Relaxed structures: Fm-3m Ar(100) on C2/m Zn2V2O7(110)

6 cells of Ar(100) on 3 of Zn2V2O7(110), with [03-1] along [1-1-2]; the film is strained by +2.5% and −4.8% in the plane and +2.5% along its normal. The learned potential PET-MAD placed the film on the substrate, for up to three pairs of terminations. DFT then relaxed up to 6 Å on each side of the interface, with the rest of the substrate held and the rest of the film rigid, and the same atoms of each slab alone.

The interface (Ar42O84V24Zn24), relaxed in r2SCAN+rVV10:
174
Lattice="-5.7481 5.263 0 -9.1547 -5.263 0 0 0 53.76" pbc="T T F"
O -9.551 -2.874 7.3
O -10.332 2.389 7.3
O -5.364 2.389 7.3
O -12.2 0.078 7.432
O -7.232 0.078 7.432
O -2.264 0.078 7.432
Zn -13.123 -1.596 7.941
Zn -8.156 -1.596 7.941
Zn -3.188 -1.596 7.941
V -10.653 -3.842 8.155
V -11.433 1.421 8.155
V -6.466 1.421 8.155
O -11.812 -2.806 8.908
O -6.844 -2.806 8.908
O -7.625 2.457 8.908
O -9.705 -4.514 9.471
O -10.486 0.749 9.471
O -5.518 0.749 9.471
O -8.774 -1.314 9.794
O -3.807 -1.314 9.794
O -4.587 3.949 9.794
V -9.703 -0.212 10.68
V -4.735 -0.212 10.68
V -5.516 5.05 10.68
Zn -7.332 -2.493 10.937
Zn -8.112 2.77 10.937
Zn -3.144 2.77 10.937
O -8.001 -4.298 11.483
O -11.06 -0.949 11.514
O -6.092 -0.949 11.514
O -8.781 0.965 11.483
O -3.814 0.965 11.483
O -6.872 4.314 11.514
O -8.579 -1.501 12.341
O -3.611 -1.5 12.341
O -4.392 3.762 12.341
O -10.809 -3.398 12.48
O -11.589 1.865 12.48
O -6.622 1.865 12.48
Zn -12.277 0.043 12.887
Zn -7.309 0.043 12.887
Zn -2.341 0.043 12.887
V -9.89 -2.191 13.248
V -4.923 -2.191 13.248
V -5.703 3.072 13.248
O -10.809 -1.103 14.176
O -5.841 -1.103 14.176
O -6.622 4.16 14.176
O -9.012 -3.089 14.463
O -9.793 2.174 14.463
O -4.825 2.174 14.463
O -12.964 0.188 14.749
O -7.997 0.188 14.749
O -3.029 0.188 14.749
V -8.135 -3.987 15.678
V -8.915 1.276 15.678
V -3.948 1.276 15.678
Zn -11.496 -0.958 16.038
Zn -6.529 -0.958 16.038
Zn -7.309 4.305 16.038
O -7.216 -2.78 16.445
O -7.997 2.483 16.445
O -3.029 2.483 16.445
O -9.46 -4.669 16.601
O -10.24 0.594 16.601
O -5.273 0.594 16.601
O -12.752 0.036 17.355
O -7.784 0.036 17.355
O -2.817 0.036 17.355
O -10.028 -1.853 17.511
O -5.061 -1.853 17.511
O -5.841 3.409 17.511
Zn -10.716 -3.676 17.919
Zn -11.496 1.587 17.919
Zn -6.529 1.587 17.919
V -14.077 -0.646 18.279
V -9.11 -0.646 18.279
V -4.142 -0.646 18.279
O -9.248 -4.821 19.208
O -10.028 0.442 19.208
O -5.061 0.442 19.208
O -13.2 -1.544 19.494
O -8.232 -1.544 19.494
O -3.264 -1.544 19.494
O -6.436 -3.53 19.78
O -7.216 1.733 19.78
O -2.249 1.733 19.78
V -7.354 -2.442 20.709
V -8.135 2.82 20.709
V -3.167 2.821 20.709
Zn -10.716 0.587 21.069
Zn -5.748 0.587 21.069
Zn -0.78 0.587 21.069
O -11.419 -1.253 21.5
O -6.451 -1.25 21.495
O -7.23 4.01 21.498
O -8.65 -3.149 21.634
O -9.429 2.114 21.634
O -4.462 2.111 21.629
O -14.21 -0.351 22.472
O -9.246 -0.35 22.468
O -4.276 -0.353 22.474
O -11.916 1.558 22.454
O -6.948 1.553 22.457
O -1.98 1.552 22.457
Zn -9.898 -2.157 23.027
Zn -4.928 -2.159 23.031
Zn -5.713 3.107 23.024
V -13.28 0.823 23.274
V -8.312 0.819 23.275
V -3.346 0.822 23.275
O -8.44 -3.349 24.194
O -9.218 1.913 24.194
O -4.257 1.924 24.182
O -12.488 -0.164 24.47
O -7.529 -0.179 24.467
O -2.568 -0.16 24.483
O -5.419 -1.854 25.045
O -10.384 -1.848 25.041
O -6.206 3.417 25.042
V -11.55 -0.819 25.793
V -6.586 -0.822 25.793
V -1.621 -0.817 25.8
Zn -9.083 -3.056 26.04
Zn -9.861 2.203 26.041
Zn -4.896 2.206 26.026
O -10.797 0.528 26.529
O -5.836 0.534 26.511
O -0.864 0.529 26.529
O -12.652 -1.776 26.66
O -7.683 -1.772 26.673
O -8.465 3.491 26.677
Ar -10.004 -2.276 29.095
Ar -8.158 0.953 29.132
Ar -5.231 -1.943 29.155
Ar -13.068 0.335 29.202
Ar -4.512 1.772 29.361
Ar -1.645 -0.61 29.796
Ar -10.574 0.277 32.05
Ar -7.192 -0.868 32.36
Ar -2.516 1.976 32.451
Ar -6.035 2.656 32.547
Ar -8.314 -4.351 32.569
Ar -3.711 -1.579 32.56
Ar -5.998 -2.973 35.148
Ar -9.44 -2.096 35.148
Ar -12.882 -1.219 35.148
Ar -1.421 -0.341 35.148
Ar -4.862 0.536 35.148
Ar -8.304 1.413 35.148
Ar -8.287 -4.289 37.801
Ar -3.709 -1.657 37.801
Ar -7.151 -0.78 37.801
Ar -10.593 0.097 37.801
Ar -2.574 1.851 37.801
Ar -6.016 2.728 37.801
Ar -5.998 -2.973 40.453
Ar -9.44 -2.096 40.453
Ar -12.882 -1.219 40.453
Ar -1.421 -0.341 40.453
Ar -4.862 0.536 40.453
Ar -8.304 1.413 40.453
Ar -8.301 -4.295 43.29
Ar -3.724 -1.664 43.29
Ar -7.165 -0.787 43.29
Ar -10.607 0.09 43.29
Ar -2.588 1.845 43.29
Ar -6.03 2.722 43.29
Ar -6.037 -2.978 46.07
Ar -9.479 -2.1 46.07
Ar -12.921 -1.223 46.07
Ar -1.46 -0.346 46.07
Ar -4.902 0.531 46.07
Ar -8.344 1.408 46.07

The strained slab of Fm-3m Ar(100) alone (Ar42), relaxed in r2SCAN+rVV10:
42
Lattice="-5.7481 5.263 0 -9.1547 -5.263 0 0 0 30.72" pbc="T T F"
Ar -13.22 0.442 6.699
Ar -10.028 -2.06 6.761
Ar -7.907 0.986 6.857
Ar -4.359 1.933 6.887
Ar -5.223 -1.845 7.122
Ar -1.731 -0.6 7.596
Ar -10.574 0.423 9.399
Ar -7.362 -1.105 10.052
Ar -2.378 2.153 10.051
Ar -6.035 2.282 10.101
Ar -8.312 -4.679 10.279
Ar -3.647 -1.607 10.482
Ar -5.903 -3.027 13.1
Ar -9.345 -2.15 13.1
Ar -12.787 -1.273 13.1
Ar -1.326 -0.396 13.1
Ar -4.768 0.482 13.1
Ar -8.21 1.359 13.1
Ar -8.192 -4.343 15.752
Ar -3.615 -1.711 15.752
Ar -7.056 -0.834 15.752
Ar -10.498 0.043 15.752
Ar -2.479 1.797 15.752
Ar -5.921 2.674 15.752
Ar -5.903 -3.027 18.404
Ar -9.345 -2.15 18.404
Ar -12.787 -1.273 18.404
Ar -1.326 -0.396 18.404
Ar -4.768 0.482 18.404
Ar -8.21 1.359 18.404
Ar -8.206 -4.349 21.241
Ar -3.629 -1.718 21.241
Ar -7.071 -0.841 21.241
Ar -10.513 0.036 21.241
Ar -2.493 1.791 21.241
Ar -5.935 2.668 21.241
Ar -5.943 -3.032 24.021
Ar -9.384 -2.155 24.021
Ar -12.826 -1.277 24.021
Ar -1.365 -0.4 24.021
Ar -4.807 0.477 24.021
Ar -8.249 1.354 24.021
